Relaxed structures from a DFT study of these cases:
- a Ga vacancy near the interface of amorphous Al2O3 on amorphous InGaZnO4
- a Ga vacancy with added H near the interface of amorphous Al2O3 on amorphous InGaZnO4

They can include metastable forms and reference structures, such as a clean host or a free molecule. Learned potentials proposed many of the starting structures, and made any amorphous part.

A periodic cell (Al52Ga19In20O158Zn20, charge -2, net moment 1 μB), relaxed in r2SCAN:
269
Lattice="11 0 0 0 11 0 0 0 25.6374" pbc="T T T"
Ga 8.369 3.72 0.243
O 7.583 9.456 0.243
O 0.293 9.892 0.26
In 2.591 3.928 0.494
Zn 6.906 0.212 0.695
Zn 3.568 0.503 0.659
O 5.76 7.166 0.785
Ga 5.714 5.263 1.104
O 8.978 5.296 1.126
In 3.596 7.474 1.1
In 9.415 9.06 1.073
O 5.821 3.189 1.202
In 10.946 6.11 1.163
O 1.389 7.685 1.171
O 3.855 5.35 1.342
O 3.071 2.17 1.631
O 9.082 2.639 1.601
Zn 10.986 2.865 1.614
O 3.348 9.784 1.599
O 0.405 0.944 1.739
Zn 1.473 9.608 1.863
O 0.919 4.442 2.192
O 5.808 0.26 2.361
O 8.79 10.569 2.488
Ga 5.803 2.087 2.604
O 9.624 7.518 2.567
O 6.391 5.492 2.916
Zn 8.441 5.774 2.961
Ga 10.367 0.28 3.087
O 4.263 7.65 3.125
Ga 2.827 1.986 3.421
Zn 8.835 2.846 3.489
O 0.389 9.7 3.508
In 4.26 9.833 3.499
O 1.036 6.693 3.755
O 7.158 2.044 3.863
O 4.577 2.634 3.917
Zn 4.967 4.646 4.001
Ga 1.308 4.845 3.976
Ga 10.711 7.958 4.003
O 2.887 0.32 4.127
In 7.365 10.877 4.158
O 9.337 4.51 4.266
Zn 2.858 7.087 4.336
In 6.016 7.272 4.314
O 1.626 2.965 4.368
O 6.026 9.333 4.431
O 10.086 1.432 4.493
O 3.179 5.142 4.578
Zn 1.593 10.18 5.044
O 7.893 6.852 5.073
O 2.944 8.821 5.152
O 8.73 10.015 5.512
Ga 5.666 2.364 5.553
Zn 0.07 2.902 5.644
O 6.134 4.173 5.577
O 10.614 8.089 5.802
O 0.803 4.848 5.891
O 6.475 0.796 5.955
In 8.297 4.941 5.99
O 4.99 6.802 6.128
In 2.729 3.949 6.34
In 9.726 0.507 6.507
O 4.089 2.298 6.637
Zn 0.279 6.487 6.747
In 8.624 8.206 6.68
O 0.768 10.704 6.714
O 9.657 2.602 7.015
In 3.829 8.285 6.992
Zn 2.676 0.826 7.188
O 1.438 2.448 7.157
Zn 5.672 5.376 7.322
O 9.414 6.234 7.399
O 4.055 10.35 7.416
O 1.706 7.615 7.613
In 6.242 10.757 7.728
O 7.416 4.426 7.82
Ga 0.736 9.213 7.847
O 6.944 8.733 7.86
O 3.921 4.506 7.999
O 8.361 0.389 8.136
In 8.037 2.533 8.529
O 10.008 8.984 8.528
Ga 4.327 2.611 8.599
O 6.026 1.88 8.654
In 0.235 2.987 8.797
Zn 8.574 5.462 9.047
O 3.239 1.125 9.136
O 4.09 8.264 9.084
O 5.783 6.037 9.272
O 1.775 9.706 9.327
O 10.913 1.072 9.544
Ga 3.771 10.127 9.481
O 9.45 3.764 9.65
Zn 2.201 7.631 9.676
In 6.164 8.043 9.748
Ga 4.206 5.264 9.756
O 5.646 10.415 9.808
O 1.653 3.907 9.978
In 9.285 10.921 9.977
Ga 9.92 7.905 10.089
Zn 1.618 0.482 10.173
O 8.303 7.006 10.192
O 4.424 3.47 10.331
O 0.406 6.917 10.35
Zn 6.077 1.243 10.574
O 8.028 1.52 10.563
O 3.06 6.263 10.747
O 9.729 9.376 11.24
Ga 2.858 3.126 11.293
O 3.284 9.888 11.449
In 1.054 5.292 11.554
O 2.154 1.508 11.681
In 9.225 2.793 11.719
O 5.995 8.606 11.763
Zn 7.826 6.332 12.027
O 5.189 1.3 12.241
O 0.045 3.529 12.305
Zn 5.005 10.308 12.339
O 8.316 4.56 12.372
O 2.803 4.405 12.593
O 5.897 6.504 12.636
O 10.118 0.987 12.695
Zn 3.937 6.008 12.688
Ga 2.263 9.13 12.821
Ga 0.925 1.267 12.977
Ga 9.758 9.028 13.075
O 8.336 7.841 13.223
O 0.533 8.31 13.258
O 3.338 7.764 13.405
Ga 5.896 2.224 13.623
O 7.778 2.219 13.626
O 0.388 5.633 13.572
Ga 6.521 8.232 13.596
O 1.662 10.677 13.732
O 5.998 4.04 13.955
Al 7.885 4.082 14.01
O 6.191 10.084 13.96
Al 0.138 3.957 14.105
O 0.956 2.368 14.396
Al 0.583 7.032 14.549
O 9.611 10.045 14.584
In 9.346 1.18 14.746
O 9.488 3.637 14.838
O 7.602 5.58 15.014
O 4.021 5.713 15.067
Al 5.762 5.411 15.185
Al 3.64 7.509 15.197
O 5.728 7.53 15.209
O 5.375 1.517 15.3
O 3.218 9.325 15.463
Al 1.86 10.456 15.467
Al 6.264 10.951 15.497
O 1.956 6.815 15.58
O 10.193 7.313 15.584
O 3.096 3.38 15.845
O 0.728 4.263 15.959
Al 2.496 5.08 15.972
Al 9.837 9.036 16.038
O 7.857 0.436 16.127
Al 1.472 2.494 16.122
Al 8.595 6.588 16.132
O 2.256 0.905 16.334
O 8.184 8.374 16.337
Al 4.639 2.787 16.404
O 0.512 9.699 16.374
O 10.562 1.882 16.57
O 5.738 4.202 16.631
Al 9.829 3.589 16.693
O 5.632 9.819 16.686
Al 6.47 8.18 16.882
Al 3.99 9.398 17.049
O 8.062 2.928 17.228
O 9.07 5.192 17.173
O 4.057 7.653 17.226
O 6.93 6.43 17.377
Al 7.273 4.537 17.517
Al 7.924 1.248 17.708
O 2.528 5.288 17.771
O 4.331 1.973 17.923
O 2.858 10.194 18.02
O 1.603 2.597 18.055
Al 1.069 9.62 18.102
Al 2.692 1.046 18.198
Al 2.863 6.931 18.335
O 10.379 3.542 18.5
O 1.431 7.944 18.501
O 6.511 0.628 18.582
Al 10.9 1.801 18.611
O 10.262 9.134 18.589
Al 1.244 4.333 18.653
O 6.771 8.569 18.651
O 9.292 0.824 18.767
O 0.886 0.243 18.851
O 0.197 5.743 19.024
Al 7.296 6.902 19.125
Al 9.486 5.064 19.212
O 7.515 4.794 19.295
O 9.031 6.878 19.336
Al 10.776 7.468 19.266
Al 5.159 1.594 19.474
Al 6.383 10.09 19.593
Al 9.44 10.289 19.66
O 4.742 9.388 19.942
O 3.432 0.973 19.951
O 3.538 6.76 19.957
O 2.006 4.213 20.328
O 5.982 2.957 20.407
O 6.048 6.497 20.35
O 0.471 1.946 20.452
O 7.933 9.995 20.49
Al 0.937 0.222 20.737
Al 6.242 4.748 20.753
O 5.777 0.507 20.9
Al 4.932 7.84 20.867
O 2.064 9.788 20.876
Al 3.75 10.488 20.923
O 9.754 4.702 20.956
O 0.143 7.558 21.001
Al 2.995 5.51 21.059
O 10.383 10.439 21.11
Al 1.348 3.019 21.471
Al 6.6 1.867 21.735
O 4.427 4.665 21.702
Al 0.044 5.825 21.752
Al 1.697 8.171 21.798
O 6.197 8.588 21.983
O 1.804 6.255 22.121
O 3.575 8.162 22.09
Al 7.606 9.539 22.166
O 8.269 2.319 22.289
O 7.222 4.873 22.322
Al 8.917 4.188 22.45
O 2.732 2.461 22.514
O 1.017 0.465 22.555
O 0.45 3.964 22.625
O 3.933 10.93 22.735
Al 4.168 3.411 22.926
Al 10.627 10.208 22.88
O 9.828 6.001 23.049
O 9.105 9.046 23.001
O 5.647 2.442 23.126
O 7.141 0.047 23.171
Al 2.512 0.843 23.296
O 0.801 8.854 23.306
Al 4.179 7.907 23.695
Al 5.402 10.777 23.744
Al 8.449 1.313 23.78
Al 6.612 5.747 23.752
O 5.058 6.438 23.811
Al 9.293 7.455 23.792
O 9.968 0.448 24.184
O 9.331 3.708 24.229
Al 0.111 3.917 24.317
O 7.624 7.121 24.298
O 5.292 9.144 24.448
O 4.076 3.471 24.696
O 2.83 7.998 24.811
O 2.161 0.511 24.956
Al 5.737 2.652 25.034
Al 1.06 8.371 25.038
O 6.7 4.558 25.124
O 5.208 0.814 25.208
O 7.516 1.92 25.183
O 1.022 5.114 25.229
O 0.57 2.542 25.329
O 10.288 7.644 25.259
Al 6.55 8.179 25.254
Al 0.44 0.718 25.483

A periodic cell (Al52Ga19In20O158Zn20, charge -3), relaxed in r2SCAN:
269
Lattice="11 0 0 0 11 0 0 0 25.6374" pbc="T T T"
Ga 8.37 3.706 0.24
O 7.595 9.452 0.257
O 0.297 9.892 0.268
In 2.591 3.927 0.494
Zn 6.88 0.198 0.678
Zn 3.584 0.496 0.665
O 5.779 7.155 0.787
Ga 5.721 5.253 1.109
O 8.988 5.282 1.111
In 10.952 6.105 1.144
In 3.611 7.474 1.096
In 9.426 9.059 1.094
O 5.833 3.182 1.205
O 1.399 7.679 1.158
O 3.861 5.351 1.337
O 3.078 2.167 1.619
O 9.076 2.627 1.602
Zn 10.979 2.858 1.616
O 3.367 9.765 1.588
O 0.405 0.941 1.75
Zn 1.495 9.601 1.858
O 0.923 4.436 2.17
O 5.778 0.256 2.319
Ga 5.827 2.067 2.602
O 9.648 7.489 2.559
O 8.827 10.529 2.553
O 6.411 5.479 2.916
Zn 8.458 5.739 2.953
Ga 10.404 0.267 3.128
O 4.309 7.648 3.116
Ga 2.853 1.976 3.411
Zn 8.857 2.802 3.503
O 0.424 9.676 3.503
In 4.317 9.833 3.479
O 1.093 6.684 3.721
O 7.177 1.999 3.862
O 4.601 2.622 3.91
Zn 5.003 4.63 4.016
Ga 1.331 4.835 3.952
Ga 10.752 7.925 3.984
O 2.916 0.303 4.1
In 7.454 10.874 4.249
O 1.636 2.954 4.335
O 9.338 4.484 4.255
Zn 2.91 7.073 4.334
In 6.055 7.27 4.315
O 6.097 9.332 4.395
O 10.088 1.406 4.53
O 3.204 5.125 4.559
Zn 1.639 10.145 5.026
O 7.916 6.836 5.097
O 3.005 8.808 5.14
Ga 5.666 2.342 5.565
Zn 0.06 2.866 5.607
O 6.16 4.142 5.582
O 8.777 10.053 5.656
O 0.801 4.835 5.85
O 10.634 8.046 5.77
O 6.48 0.783 5.981
In 8.325 4.915 6
O 5.008 6.782 6.114
In 2.722 3.944 6.312
O 4.064 2.291 6.599
In 9.803 0.482 6.736
Zn 0.302 6.468 6.743
In 8.661 8.187 6.716
O 0.838 10.662 6.701
O 9.632 2.619 7.016
In 3.872 8.277 6.998
Zn 2.672 0.8 7.149
O 1.423 2.451 7.113
Zn 5.69 5.379 7.33
O 9.45 6.182 7.4
O 4.058 10.339 7.407
O 1.755 7.577 7.595
O 7.417 4.44 7.831
Ga 0.771 9.166 7.833
In 6.279 10.748 7.763
O 6.934 8.703 7.869
O 3.911 4.506 7.98
O 8.36 0.379 8.296
O 10.042 8.862 8.431
In 8.014 2.539 8.54
O 5.997 1.926 8.602
Ga 4.292 2.615 8.562
In 0.222 3.007 8.748
O 3.198 1.146 9.084
Zn 8.576 5.461 9.056
O 4.098 8.258 9.093
O 10.903 0.99 9.229
O 5.78 6.04 9.29
O 1.77 9.687 9.328
Ga 3.755 10.123 9.478
O 9.47 3.769 9.662
Ga 4.206 5.258 9.74
Zn 2.207 7.621 9.681
In 6.177 8.061 9.786
O 5.593 10.495 9.775
O 1.607 3.912 9.978
Ga 9.901 7.887 10.037
Zn 1.571 0.517 10.069
O 8.299 6.962 10.227
In 9.328 0.115 10.266
O 4.395 3.459 10.316
O 0.403 6.907 10.338
Zn 5.991 1.319 10.538
O 7.923 1.669 10.585
O 3.067 6.246 10.747
O 9.702 9.327 11.19
Ga 2.831 3.135 11.28
O 3.301 9.889 11.431
O 2.133 1.501 11.612
In 1.012 5.289 11.562
In 9.191 2.876 11.718
O 6.12 8.739 11.723
Zn 7.734 6.334 12.094
O 10.141 0.897 12.206
O 5.199 1.309 12.253
Zn 5.081 10.32 12.263
O 0.064 3.462 12.352
O 8.333 4.588 12.453
O 2.747 4.402 12.593
Zn 3.916 6.031 12.649
Ga 2.271 9.145 12.793
Ga 0.849 1.244 12.851
O 5.881 6.355 12.992
Ga 9.741 8.987 13.018
O 0.525 8.299 13.243
O 8.319 7.837 13.256
O 3.334 7.779 13.386
O 0.274 5.621 13.544
Ga 6.459 8.252 13.523
O 7.898 2.155 13.633
Ga 5.979 2.127 13.655
O 1.616 10.684 13.675
O 6.069 3.91 14.032
O 6.206 10.104 13.982
Al 0.085 3.937 14.125
Al 7.896 4.057 14.081
O 0.607 2.132 14.425
Al 0.552 7.011 14.522
O 9.63 10.11 14.483
Al 5.791 5.615 14.726
In 9.409 1.207 14.84
O 9.463 3.65 14.921
O 7.606 5.582 15.039
O 4.033 5.702 15.025
Al 3.622 7.501 15.184
O 5.699 7.597 15.22
O 5.413 1.481 15.33
O 3.151 9.324 15.444
Al 1.796 10.456 15.418
O 1.943 6.77 15.524
Al 6.288 10.925 15.529
O 10.169 7.335 15.56
O 3.084 3.307 15.778
O 0.79 4.218 15.834
Al 2.538 5.036 15.914
Al 9.792 9.065 15.939
Al 1.433 2.468 16.11
O 7.892 0.415 16.175
Al 8.571 6.608 16.151
O 2.191 0.88 16.319
O 8.168 8.416 16.318
Al 4.651 2.786 16.401
O 0.44 9.728 16.359
O 10.523 1.903 16.67
O 5.596 9.828 16.714
Al 9.746 3.585 16.764
O 5.678 4.15 16.757
Al 6.448 8.189 16.872
Al 3.943 9.404 17.02
O 9.082 5.223 17.204
O 4.003 7.657 17.198
O 8.05 2.95 17.265
O 6.956 6.47 17.385
Al 7.188 4.569 17.503
Al 7.914 1.266 17.739
O 2.478 5.277 17.727
O 4.285 1.916 17.898
O 1.59 2.603 18.043
O 2.822 10.186 18.018
Al 1.024 9.628 18.088
Al 2.662 1.034 18.187
Al 2.824 6.919 18.301
O 10.389 3.578 18.525
O 1.392 7.94 18.463
O 6.497 0.645 18.594
Al 10.889 1.817 18.629
Al 1.241 4.332 18.673
O 6.762 8.589 18.653
O 10.263 9.162 18.654
O 9.27 0.858 18.821
O 0.87 0.254 18.854
O 0.214 5.751 19.133
Al 7.295 6.924 19.126
Al 9.466 5.087 19.219
O 7.502 4.826 19.295
Al 10.768 7.493 19.289
O 9.03 6.899 19.355
Al 5.125 1.607 19.457
Al 6.367 10.103 19.588
Al 9.424 10.314 19.692
O 3.518 6.76 19.923
O 3.397 0.983 19.961
O 4.731 9.4 19.951
O 2.042 4.188 20.322
O 5.959 2.973 20.394
O 6.04 6.519 20.353
O 0.472 1.955 20.459
O 7.91 10.003 20.505
Al 0.934 0.228 20.741
Al 6.238 4.765 20.736
O 5.748 0.524 20.903
Al 4.915 7.849 20.859
O 2.056 9.789 20.885
Al 3.739 10.503 20.922
O 9.72 4.699 20.96
Al 2.992 5.517 21.041
O 0.119 7.599 21.025
O 10.367 10.475 21.137
Al 1.365 3.015 21.474
Al 6.58 1.888 21.717
O 4.423 4.687 21.706
Al 0.023 5.835 21.713
Al 1.687 8.175 21.802
O 6.171 8.596 22.004
O 1.783 6.252 22.088
O 3.565 8.137 22.088
Al 7.596 9.531 22.175
O 8.253 2.314 22.284
O 7.212 4.875 22.319
O 2.742 2.464 22.528
Al 8.902 4.181 22.45
O 1.023 0.474 22.563
O 0.449 3.956 22.613
O 3.925 10.918 22.741
Al 4.17 3.43 22.928
Al 10.627 10.216 22.891
O 9.834 6.003 23.044
O 9.101 9.045 23.004
O 5.646 2.458 23.121
O 7.138 0.034 23.181
Al 2.516 0.846 23.307
O 0.804 8.864 23.316
Al 4.189 7.908 23.689
Al 5.4 10.766 23.736
Al 8.439 1.304 23.772
Al 6.613 5.745 23.754
O 5.061 6.436 23.825
Al 9.3 7.454 23.79
O 9.963 0.447 24.189
O 9.329 3.705 24.222
Al 0.111 3.913 24.303
O 7.63 7.119 24.296
O 5.297 9.142 24.464
O 4.081 3.481 24.699
O 2.838 8 24.805
O 2.164 0.512 24.968
Al 5.738 2.656 25.03
Al 1.068 8.373 25.04
O 6.703 4.551 25.121
O 5.203 0.818 25.187
O 7.514 1.916 25.177
O 1.028 5.109 25.211
O 0.562 2.54 25.329
O 10.291 7.647 25.26
Al 6.562 8.174 25.261
Al 0.442 0.717 25.494

A periodic cell (Al52Ga19In20O158Zn20, charge +2, net moment 3 μB), relaxed in r2SCAN:
269
Lattice="11 0 0 0 11 0 0 0 25.6374" pbc="T T T"
O 7.596 9.479 0.209
O 0.28 9.902 0.242
Ga 8.296 3.725 0.32
In 2.573 3.926 0.511
Zn 6.959 0.243 0.693
Zn 3.559 0.499 0.658
O 5.702 7.175 0.673
Ga 5.693 5.284 1.1
O 8.978 5.293 1.099
In 3.564 7.482 1.099
O 1.383 7.701 1.131
In 9.417 9.066 1.075
O 5.848 3.197 1.189
In 10.954 6.113 1.164
O 3.839 5.361 1.33
O 3.092 2.16 1.621
O 9.075 2.619 1.603
Zn 10.975 2.86 1.638
O 3.359 9.764 1.567
O 0.415 0.943 1.749
Zn 1.481 9.63 1.849
O 0.94 4.427 2.167
O 5.823 0.253 2.338
O 9.657 7.501 2.531
O 8.801 10.579 2.469
Ga 5.793 2.078 2.587
O 6.387 5.514 2.883
Zn 8.443 5.785 2.97
Ga 10.38 0.263 3.104
O 4.284 7.653 3.114
Ga 2.832 1.956 3.409
Zn 8.831 2.825 3.501
O 0.412 9.688 3.499
In 4.29 9.828 3.472
O 1.085 6.668 3.689
O 7.147 2.038 3.853
O 4.575 2.621 3.911
Zn 4.976 4.639 3.964
Ga 1.347 4.83 3.963
Ga 10.767 7.929 3.958
O 2.898 0.286 4.107
In 7.386 10.877 4.152
O 9.354 4.49 4.253
Zn 2.884 7.074 4.331
In 6.009 7.276 4.342
O 1.649 2.956 4.356
O 6.043 9.339 4.439
O 10.106 1.427 4.504
O 3.207 5.132 4.593
O 7.919 6.822 4.996
Zn 1.617 10.145 5.047
O 2.969 8.792 5.178
Ga 5.68 2.35 5.52
O 6.137 4.165 5.545
O 8.812 10.022 5.456
Zn 0.085 2.895 5.611
O 10.671 8.029 5.755
O 0.825 4.828 5.89
O 6.519 0.809 5.963
In 8.301 4.929 5.967
O 5.023 6.794 6.181
In 2.75 3.896 6.331
In 9.787 0.482 6.517
In 8.695 8.19 6.551
O 4.134 2.252 6.674
Zn 0.29 6.457 6.756
O 0.847 10.663 6.755
O 9.68 2.592 7.027
In 3.8 8.242 7.021
Zn 2.72 0.779 7.232
O 1.471 2.402 7.151
Zn 5.649 5.281 7.273
O 9.389 6.233 7.399
O 4.096 10.28 7.522
O 1.717 7.582 7.677
O 6.994 8.727 7.667
In 6.239 10.732 7.692
O 7.4 4.381 7.789
Ga 0.817 9.211 7.922
O 3.932 4.456 8.023
O 8.349 0.373 8.102
In 7.989 2.491 8.489
O 10.052 8.997 8.493
Ga 4.34 2.55 8.638
In 0.152 2.954 8.705
O 6.01 1.76 8.757
Zn 8.505 5.472 9.032
O 4.124 8.156 9.146
O 3.297 1.039 9.218
O 5.837 5.945 9.313
O 10.911 1.018 9.414
In 6.259 7.964 9.433
O 1.85 9.617 9.467
Ga 3.846 10.02 9.632
O 9.364 3.763 9.657
Zn 2.195 7.521 9.732
Ga 4.213 5.228 9.759
O 5.804 10.159 9.88
In 9.295 10.892 9.909
O 1.5 3.853 9.969
Ga 9.947 7.946 10.043
Zn 1.586 0.452 10.106
O 8.288 7.083 10.202
O 0.339 6.845 10.343
O 4.343 3.439 10.374
Zn 6.109 1.033 10.628
O 8.032 1.454 10.579
O 3.01 6.116 10.783
Ga 2.734 3.069 11.212
O 9.826 9.403 11.194
In 0.797 5.171 11.492
O 2.036 1.463 11.642
In 9.011 2.892 11.658
O 3.518 9.817 11.659
O 5.655 7.733 11.923
O 5.787 6.56 12.227
Zn 8.365 6.585 12.166
O 5.243 1.333 12.297
O 10.812 3.455 12.365
O 8.273 4.763 12.383
O 2.459 4.196 12.645
O 10.129 0.593 12.815
Zn 3.335 5.809 12.845
Zn 4.866 10.499 12.798
Ga 0.879 1.247 13.001
O 8.407 8.185 13.145
Ga 2.405 9.152 13.095
Ga 10.019 9.571 13.074
O 3.374 7.574 13.344
O 0.558 8.451 13.376
Ga 5.942 2.313 13.636
O 7.835 2.332 13.556
O 0.225 5.703 13.559
O 1.695 10.784 13.776
O 6.014 4.133 13.966
Al 7.885 4.205 14.017
Al 0.038 4.003 14.129
O 6.278 10.197 14.12
O 0.766 2.37 14.403
Ga 7.177 8.6 14.406
Al 0.493 7.107 14.581
In 9.328 1.202 14.827
O 9.463 10.053 14.799
O 9.405 3.726 14.918
O 7.599 5.718 14.99
O 3.287 9.345 15.034
O 4.017 5.758 15.129
Al 5.757 5.468 15.23
O 5.74 7.546 15.213
Al 3.68 7.588 15.173
O 5.334 1.611 15.287
Al 2.042 10.491 15.499
O 1.934 6.867 15.554
Al 6.147 0.064 15.688
O 3.054 3.449 15.8
O 10.154 7.349 15.754
O 0.696 4.316 15.931
Al 2.447 5.134 15.955
Al 1.427 2.553 16.073
O 7.766 0.539 16.194
Al 8.566 6.585 16.213
O 7.996 8.396 16.182
Al 9.893 9.086 16.232
O 2.286 1.024 16.271
O 0.615 9.707 16.281
Al 4.593 2.873 16.377
O 10.523 1.927 16.602
O 5.732 4.254 16.641
Al 9.764 3.605 16.738
O 5.552 9.81 16.781
Al 6.329 8.121 16.96
O 9.026 5.206 17.245
O 8.025 2.957 17.325
O 4.05 7.727 17.288
O 6.925 6.437 17.425
Al 7.228 4.533 17.593
Al 7.871 1.278 17.795
O 2.465 5.305 17.754
O 2.803 10.259 17.75
O 4.355 2.029 17.887
Al 4.238 9.389 17.859
O 1.581 2.62 18.028
Al 1.099 9.666 17.975
Al 2.707 1.132 18.094
Al 2.778 6.937 18.278
O 10.112 9.135 18.294
O 10.386 3.582 18.518
O 1.382 8.013 18.495
O 6.482 0.583 18.642
Al 10.894 1.817 18.585
Al 1.196 4.335 18.634
O 6.721 8.532 18.709
O 0.827 0.204 18.807
O 9.298 0.876 18.754
O 0.173 5.786 19.032
Al 10.727 7.49 19.145
Al 9.462 5.068 19.238
Al 7.261 6.859 19.208
Al 5.147 1.598 19.449
O 7.492 4.824 19.356
O 9.012 6.917 19.386
Al 9.489 10.328 19.564
O 4.569 9.406 19.65
O 3.373 0.99 19.845
Al 6.398 10.018 19.779
O 3.483 6.779 19.889
O 1.94 4.226 20.305
O 0.46 1.927 20.417
O 5.997 2.867 20.45
O 5.965 6.445 20.372
O 8.027 10.177 20.477
Al 0.976 0.208 20.676
Al 4.856 7.818 20.741
Al 6.163 4.677 20.795
O 2.147 9.827 20.845
O 5.584 0.417 20.867
O 0.168 7.594 20.947
Al 3.812 10.6 20.913
O 9.742 4.669 20.965
Al 2.972 5.5 20.975
O 10.497 10.252 20.994
Al 1.345 2.99 21.448
O 6.2 8.835 21.461
O 4.357 4.616 21.64
Al 6.584 1.696 21.819
Al 0.01 5.683 21.828
Al 1.758 8.304 21.807
O 1.715 6.363 21.952
O 3.614 8.17 22.036
Al 7.61 9.641 22.12
O 8.256 2.329 22.233
O 7.172 4.866 22.318
Al 8.809 4.141 22.393
O 0.982 0.479 22.49
O 2.715 2.439 22.481
O 0.53 4.02 22.622
O 3.884 10.935 22.741
Al 10.609 10.242 22.845
Al 4.14 3.393 22.924
O 6.999 0.116 23.002
O 9.079 9.072 22.952
O 5.615 2.433 23.126
O 9.789 5.984 23.064
Al 2.462 0.838 23.289
O 0.791 8.883 23.263
O 5.018 6.402 23.642
Al 6.58 5.751 23.749
Al 4.163 7.881 23.672
Al 5.361 10.814 23.744
Al 9.265 7.474 23.779
Al 8.691 1.689 23.858
O 9.996 0.507 24.152
O 9.328 3.534 24.154
O 7.575 7.166 24.208
Al 0.115 3.907 24.319
O 5.363 9.111 24.26
O 4.05 3.473 24.689
O 2.813 8.008 24.757
O 2.144 0.504 24.944
Al 5.707 2.64 25.032
Al 1.042 8.39 25.024
O 6.7 4.59 25.117
O 5.205 0.804 25.218
O 7.509 1.953 25.171
O 0.998 5.129 25.201
O 10.273 7.663 25.222
Al 6.56 8.22 25.231
O 0.571 2.545 25.331
Al 0.446 0.72 25.509
